Relaxed point defects in HfTiO4 (P21212)

Each is one defect in a periodic cell, named by the atoms that it adds and removes. Nearby atoms may have rearranged, and its site needn't be the most stable one. Unless it was free, the lattice is the bulk crystal's, which may come from another functional.

One interstitial Ne atom (Hf16NeO64Ti16, charge +2), loosely relaxed in r2SCAN:
97
Lattice="-9.4136 0 5.6351 -9.4136 0 -5.6351 0 -10.1652 5.6351" pbc="T T T"
Hf -9.387 -0.072 -5.193
O -8.287 -0.908 -3.526
Ti -9.408 -2.57 -3.212
Ti -7.05 -0.022 -2.398
Ti -11.818 -0.062 -2.337
O -8.134 -3.448 -2.111
O -10.653 -1.675 -2.086
O -5.924 -1.677 -2.1
O -8.236 -5.95 -1.008
O -10.715 -4.316 -0.806
O -12.806 -0.855 -0.804
O -8.059 -0.849 -0.842
O -3.342 -0.846 -0.844
O -6.035 -4.353 -0.747
Hf -7.013 -2.567 -0.472
Hf -11.741 -2.586 -0.426
Hf -9.398 -0.029 0.403
Hf -4.676 -0.028 0.423
Hf -14.092 -5.125 0.468
Hf -9.369 -5.107 0.462
Hf -4.512 -4.836 0.464
O -8.404 -8.466 0.829
O -10.402 -6.822 0.844
O -13.072 -3.396 0.841
O -8.395 -3.34 0.795
O -3.523 -3.255 0.836
O -0.994 -1.767 0.829
O -15.15 -1.716 0.831
O -10.445 -1.717 0.823
O -5.701 -1.748 0.821
O -7.435 -5.827 1.384
O -10.562 -9.362 2.075
O -5.781 -9.236 2.11
O -13.012 -6.009 2.114
O -3.668 -6.006 2.053
O -15.212 -4.208 2.102
O -10.515 -4.199 2.086
O -1.086 -4.237 2.124
O -5.64 -4.14 2.107
O -12.999 -0.893 2.098
O -8.278 -0.919 2.058
O -3.594 -0.876 2.112
Ti -9.338 -2.586 2.347
Ti -9.549 -7.839 2.449
Ti -14.139 -7.656 2.399
O -8.491 -6.016 2.374
Ti -14.111 -2.57 2.389
Ti -4.652 -2.514 2.463
Ti -4.553 -7.751 2.566
Ti -16.501 -5.121 3.19
Ti -11.761 -5.092 3.216
Ti -6.936 -5.088 3.246
Ti -2.337 -5.121 3.25
Ti -11.703 -0.094 3.212
Ti -7.018 -0.105 3.181
O -8.172 -8.567 3.537
O -15.426 -6.791 3.529
O -10.685 -6.782 3.527
O -5.934 -6.764 3.474
O -1.288 -6.793 3.491
O -3.409 -3.454 3.543
O -8.094 -3.441 3.489
O -10.6 -1.652 3.506
O -3.414 -8.589 3.632
O -12.908 -8.548 3.565
O -12.875 -3.466 3.562
O -5.912 -1.65 3.566
O -1.271 -9.368 4.816
O -15.482 -9.306 4.82
O -10.727 -9.336 4.786
O -5.989 -9.346 4.793
O -3.384 -5.973 4.8
O -12.82 -5.92 4.823
O -8.013 -5.885 4.84
O -10.704 -4.297 4.782
O -5.953 -4.267 4.78
O -8.068 -0.869 4.794
Hf -16.8 -7.751 4.885
Hf -11.651 -2.524 5.1
Hf -2.302 -7.663 5.245
Hf -11.802 -7.641 5.163
Hf -7.058 -7.645 5.172
Hf -7.038 -2.581 5.198
Hf -14.159 -10.159 6.087
Ne -14.995 -6.963 6.102
Hf -9.37 -5.088 6.072
O -8.4 -8.462 6.408
O -10.468 -6.798 6.428
O -3.657 -8.474 6.48
O -13.124 -8.416 6.504
O -5.728 -6.833 6.456
O -8.357 -3.383 6.461
O -10.553 -9.285 7.678
O -5.814 -9.314 7.727
O -8.296 -6.009 7.676
Ti -9.521 -7.636 7.912
O -8.272 -8.635 9.067

One interstitial Ne atom (Hf16NeO64Ti16, charge +4), loosely relaxed in r2SCAN:
97
Lattice="-9.4136 0 5.6351 -9.4136 0 -5.6351 0 -10.1652 5.6351" pbc="T T T"
Hf -9.421 -0.096 -5.181
O -8.293 -0.923 -3.529
Ti -9.425 -2.585 -3.189
Ti -7.057 -0.037 -2.406
Ti -11.813 -0.033 -2.342
O -8.141 -3.453 -2.084
O -10.678 -1.655 -2.094
O -5.919 -1.666 -2.086
O -8.314 -5.944 -1.023
O -10.788 -4.248 -0.862
O -6.042 -4.353 -0.788
O -3.343 -0.86 -0.845
O -12.837 -0.819 -0.823
O -8.064 -0.843 -0.844
Hf -7.035 -2.553 -0.467
Hf -11.795 -2.519 -0.439
Hf -9.54 -4.995 0.404
Hf -9.404 -0.032 0.413
Hf -4.683 -0.023 0.4
Hf -14.038 -5.139 0.524
Hf -4.536 -4.854 0.465
O -8.429 -8.512 0.824
O -10.39 -6.784 0.847
O -8.362 -3.401 0.823
O -3.553 -3.278 0.836
O -10.428 -1.751 0.809
O -5.706 -1.752 0.825
O -1.012 -1.79 0.848
O -7.43 -6.083 0.891
O -13.064 -3.38 0.851
O -15.136 -1.689 0.859
O -8.202 -6.089 2.046
O -3.685 -6.003 2.047
O -10.573 -9.331 2.071
O -5.788 -9.209 2.104
O -13.003 -6.016 2.126
O -15.195 -4.19 2.095
O -10.476 -4.233 2.104
O -5.73 -4.199 2.091
O -1.1 -4.246 2.121
O -12.988 -0.892 2.095
O -8.275 -0.938 2.053
O -3.615 -0.873 2.11
Ti -9.525 -7.832 2.426
Ti -14.164 -7.691 2.407
Ti -9.315 -2.594 2.375
Ti -14.053 -2.504 2.405
Ti -4.663 -2.46 2.438
Ti -4.558 -7.769 2.584
Ti -16.374 -5.058 3.195
Ti -11.758 -5.12 3.248
Ti -2.404 -5.114 3.217
Ti -11.682 -0.093 3.245
Ti -7.029 -0.111 3.18
Ti -6.821 -4.99 3.406
O -8.173 -8.557 3.523
O -15.436 -6.776 3.549
O -10.648 -6.777 3.523
O -1.298 -6.779 3.515
O -5.932 -6.726 3.461
O -8.085 -3.436 3.539
O -3.472 -3.447 3.521
O -10.595 -1.661 3.517
O -12.913 -8.527 3.578
O -12.858 -3.473 3.555
O -5.935 -1.655 3.574
O -3.423 -8.595 3.661
O -1.286 -9.369 4.814
O -15.48 -9.316 4.818
O -10.733 -9.348 4.788
O -5.998 -9.333 4.782
O -3.383 -5.966 4.802
O -12.794 -5.91 4.833
O -8.065 -5.897 4.764
O -10.69 -4.301 4.793
O -5.942 -4.233 4.847
O -8.083 -0.855 4.799
Hf -16.773 -7.803 4.929
Hf -11.662 -2.544 5.113
Hf -7.065 -7.652 5.167
Hf -11.774 -7.643 5.178
Hf -2.306 -7.662 5.254
Hf -7.058 -2.52 5.264
Ne -14.836 -7.036 5.977
Hf -14.149 -10.135 6.1
Hf -9.395 -5.087 6.092
O -8.405 -8.449 6.418
O -3.678 -8.466 6.488
O -13.071 -8.435 6.544
O -10.458 -6.801 6.455
O -5.76 -6.805 6.463
O -8.352 -3.402 6.494
O -10.545 -9.3 7.692
O -5.825 -9.314 7.723
O -8.303 -6.002 7.784
Ti -9.54 -7.667 7.953
O -8.276 -8.631 9.088

One interstitial Ne atom (Hf16NeO64Ti16, charge +3, atomic moments summing to 0.9 μB), loosely relaxed in r2SCAN:
97
Lattice="-9.4136 0 5.6351 -9.4136 0 -5.6351 0 -10.1652 5.6351" pbc="T T T"
Hf -9.403 -0.078 -5.187
O -8.3 -0.906 -3.528
Ti -9.448 -2.584 -3.198
Ti -7.072 -0.031 -2.397
Ti -11.834 -0.023 -2.343
O -8.167 -3.461 -2.079
O -10.681 -1.66 -2.097
O -5.937 -1.667 -2.093
O -10.782 -4.26 -0.871
O -3.341 -0.858 -0.852
O -8.121 -5.92 -0.807
O -6.01 -4.323 -0.78
O -12.835 -0.825 -0.817
O -8.071 -0.841 -0.843
Hf -7.037 -2.566 -0.467
Hf -11.797 -2.538 -0.446
Hf -9.511 -5.054 0.355
Hf -9.417 -0.039 0.421
Hf -4.681 -0.028 0.392
Hf -14.072 -5.134 0.509
Hf -4.516 -4.819 0.458
O -8.443 -8.473 0.814
O -10.427 -6.801 0.844
O -13.077 -3.388 0.847
O -8.346 -3.444 0.821
O -3.53 -3.249 0.834
O -10.421 -1.775 0.799
O -1.006 -1.771 0.835
O -5.708 -1.742 0.815
O -15.148 -1.703 0.852
O -7.121 -6.253 1.631
O -3.695 -5.996 2.04
O -8.275 -0.952 2.044
O -10.574 -9.339 2.072
O -5.79 -9.209 2.104
O -13.013 -6.008 2.119
O -15.225 -4.212 2.108
O -10.471 -4.247 2.091
O -1.111 -4.233 2.111
O -5.685 -4.124 2.098
O -13 -0.905 2.092
O -3.608 -0.859 2.103
O -8.345 -6.002 2.193
Ti -9.339 -2.625 2.335
Ti -9.559 -7.827 2.422
Ti -14.175 -7.681 2.385
Ti -14.091 -2.533 2.406
Ti -4.659 -2.464 2.442
Ti -4.559 -7.772 2.567
Ti -16.462 -5.09 3.216
Ti -11.77 -5.108 3.231
Ti -2.396 -5.117 3.214
Ti -11.68 -0.093 3.218
Ti -7.032 -0.117 3.171
Ti -6.865 -4.984 3.329
O -8.173 -8.532 3.51
O -15.448 -6.794 3.499
O -10.67 -6.776 3.525
O -1.281 -6.765 3.511
O -5.88 -6.75 3.539
O -8.076 -3.439 3.521
O -3.457 -3.44 3.527
O -10.593 -1.671 3.493
O -3.414 -8.597 3.628
O -12.907 -8.532 3.565
O -12.864 -3.469 3.554
O -5.929 -1.646 3.57
O -1.289 -9.378 4.808
O -15.476 -9.319 4.815
O -10.737 -9.348 4.791
O -6.008 -9.345 4.785
O -3.387 -5.958 4.799
O -12.794 -5.9 4.824
O -8.029 -5.886 4.804
O -10.687 -4.299 4.784
O -5.951 -4.24 4.816
O -8.081 -0.853 4.791
Hf -16.795 -7.787 4.897
Hf -11.649 -2.538 5.095
Hf -2.314 -7.662 5.23
Hf -11.79 -7.641 5.162
Hf -7.071 -7.646 5.167
Hf -7.056 -2.537 5.239
Ne -14.863 -6.973 5.901
Hf -14.166 -10.141 6.101
Hf -9.369 -5.086 6.078
O -8.412 -8.465 6.41
O -10.468 -6.795 6.432
O -3.672 -8.472 6.469
O -13.106 -8.416 6.516
O -5.742 -6.831 6.453
O -8.361 -3.384 6.48
O -10.554 -9.3 7.68
O -5.826 -9.316 7.717
O -8.326 -6.008 7.74
Ti -9.513 -7.609 7.915
O -8.281 -8.632 9.064

One interstitial Ne atom (Hf32NeO128Ti32), loosely relaxed in r2SCAN:
193
Lattice="9.4136 10.1652 0 9.4136 -10.1652 0 9.4136 0 -11.2701" pbc="T T T"
Hf 14.121 -5.09 -10.802
Hf 18.824 -5.077 -10.802
Hf 9.344 -0.015 -10.812
Hf 14.185 0.015 -10.812
Hf 18.83 0.001 -10.806
Hf 23.529 -0.001 -10.805
Hf 14.118 5.067 -10.801
Hf 18.827 5.098 -10.801
O 19.757 -8.371 -10.517
O 13.181 -1.787 -10.515
O 15.182 1.73 -10.45
O 17.805 3.364 -10.454
O 15.138 6.801 -10.455
O 17.76 8.436 -10.451
O 17.746 -6.763 -10.433
O 15.196 -3.399 -10.435
O 19.861 -3.358 -10.447
O 17.796 -1.72 -10.449
O 22.494 -1.719 -10.446
Ne 11.763 0.01 -10.351
O 19.864 1.719 -10.447
O 24.562 1.721 -10.449
O 13.078 3.342 -10.445
O 22.497 3.359 -10.447
O 19.865 6.823 -10.445
O 17.701 -9.273 -9.168
O 15.215 -5.978 -9.155
O 19.925 -5.968 -9.161
O 13.019 -4.197 -9.162
O 17.73 -4.188 -9.156
O 22.423 -4.199 -9.165
O 15.244 -0.893 -9.17
O 19.929 -0.887 -9.16
O 24.628 -0.889 -9.158
O 17.73 0.889 -9.159
O 22.429 0.886 -9.16
O 15.233 4.212 -9.167
O 19.934 4.198 -9.164
O 17.71 5.952 -9.168
O 10.352 -0.909 -8.985
O 13.182 0.905 -8.983
Ti 18.82 -7.623 -8.895
Ti 14.132 -2.547 -8.895
Ti 18.827 -2.537 -8.863
Ti 23.531 -2.545 -8.867
Ti 18.827 2.543 -8.867
Ti 23.531 2.536 -8.862
Ti 14.116 2.528 -8.846
Ti 18.827 7.638 -8.847
Ti 11.765 -5.086 -8.035
Ti 16.475 -5.086 -8.039
Ti 7.05 -0.013 -8.024
Ti 16.482 0.012 -8.025
Ti 21.18 -0.001 -8.032
Ti 11.766 5.085 -8.034
Ti 16.473 5.081 -8.042
Ti 11.771 -0.003 -7.89
O 12.849 -1.655 -7.761
O 10.685 1.654 -7.764
O 15.365 -8.515 -7.734
O 12.867 -6.739 -7.739
O 17.576 -6.738 -7.745
O 10.662 -3.44 -7.723
O 15.371 -3.428 -7.746
O 20.078 -3.426 -7.739
O 8.116 -1.667 -7.726
O 22.281 -1.656 -7.74
O 17.58 -1.65 -7.734
O 15.415 1.667 -7.726
O 20.078 1.655 -7.741
O 12.869 3.441 -7.722
O 17.588 3.43 -7.734
O 15.357 6.733 -7.735
O 15.444 -5.905 -6.455
O 12.815 -4.273 -6.453
O 17.503 -4.26 -6.455
O 15.429 -0.817 -6.454
O 20.145 -0.82 -6.454
O 8.101 0.818 -6.453
O 22.213 0.82 -6.454
O 10.717 4.272 -6.453
O 10.761 -0.82 -6.393
O 12.772 0.819 -6.393
O 17.511 0.817 -6.444
O 15.437 4.255 -6.449
O 20.15 4.262 -6.45
O 12.795 5.904 -6.449
O 17.508 5.91 -6.45
O 15.433 9.347 -6.444
Hf 16.476 -7.627 -6.099
Hf 11.779 -2.574 -6.08
Hf 16.469 -2.538 -6.1
Hf 21.178 -2.54 -6.092
Hf 16.478 2.543 -6.089
Hf 21.18 2.54 -6.092
Hf 11.752 2.573 -6.081
Hf 16.466 7.621 -6.089
Hf 9.411 -5.08 -5.182
Hf 14.133 -5.091 -5.175
Hf 4.699 0.003 -5.174
Hf 18.832 -0.003 -5.174
Hf 9.399 5.091 -5.174
Hf 14.12 5.079 -5.181
Hf 9.397 0.002 -5.148
Hf 14.135 -0.004 -5.147
O 13.087 -6.805 -4.814
O 10.45 -3.364 -4.805
O 15.157 -3.364 -4.813
O 8.374 -1.725 -4.807
O 13.092 -1.726 -4.814
O 17.788 -1.721 -4.812
O 5.742 1.722 -4.812
O 10.439 1.726 -4.815
O 15.156 1.725 -4.807
O 19.858 1.723 -4.814
O 8.374 3.364 -4.813
O 13.08 3.364 -4.805
O 17.798 3.367 -4.804
O 10.443 6.806 -4.813
O 15.146 6.799 -4.804
O 13.087 8.443 -4.813
O 13.009 -9.274 -3.541
O 10.515 -5.967 -3.525
O 15.223 -5.972 -3.524
O 8.309 -4.196 -3.526
O 13.016 -4.191 -3.535
O 17.722 -4.193 -3.525
O 5.807 -0.887 -3.519
O 10.51 -0.887 -3.511
O 15.222 -0.891 -3.523
O 19.935 -0.892 -3.539
O 8.31 0.89 -3.524
O 13.021 0.886 -3.51
O 17.724 0.886 -3.519
O 10.516 4.191 -3.533
O 15.222 4.195 -3.525
O 13.016 5.966 -3.525
Ti 14.12 -7.63 -3.235
Ti 9.409 -2.541 -3.229
Ti 14.113 -2.549 -3.234
Ti 18.824 -2.536 -3.234
Ti 9.418 2.547 -3.235
Ti 14.121 2.539 -3.228
Ti 18.823 2.544 -3.237
Ti 14.12 7.619 -3.237
Ti 7.059 -5.083 -2.4
Ti 11.763 -5.07 -2.405
Ti 2.354 0 -2.395
Ti 7.061 0.001 -2.398
Ti 11.766 -0.001 -2.389
Ti 16.47 -0.002 -2.397
Ti 7.06 5.082 -2.398
Ti 11.769 5.07 -2.403
O 10.668 -8.516 -2.114
O 8.16 -6.74 -2.101
O 12.865 -6.722 -2.116
O 5.957 -3.426 -2.102
O 10.665 -3.423 -2.105
O 15.366 -3.434 -2.111
O 3.45 -1.651 -2.114
O 8.164 -1.654 -2.102
O 12.87 -1.656 -2.105
O 17.562 -1.656 -2.111
O 5.969 1.656 -2.112
O 10.662 1.656 -2.106
O 15.368 1.654 -2.102
O 8.166 3.434 -2.11
O 12.867 3.423 -2.104
O 10.666 6.722 -2.116
O 3.458 0.864 -0.872
O 10.66 9.301 -0.869
O 10.727 -5.885 -0.825
O 8.1 -4.262 -0.825
O 12.802 -4.264 -0.819
O 6.045 -0.816 -0.81
O 10.735 -0.821 -0.813
O 15.43 -0.824 -0.821
O 8.101 0.823 -0.821
O 12.796 0.821 -0.813
O 17.486 0.816 -0.81
O 6.025 4.262 -0.821
O 10.729 4.264 -0.819
O 15.431 4.263 -0.824
O 8.093 5.903 -0.822
O 12.804 5.886 -0.824
Hf 11.762 -7.599 -0.492
Hf 7.069 -2.552 -0.452
Hf 16.452 -2.553 -0.462
Hf 11.77 -2.544 -0.451
Hf 11.762 2.544 -0.451
Hf 7.077 2.552 -0.462
Hf 16.462 2.553 -0.451
Hf 11.769 7.601 -0.489
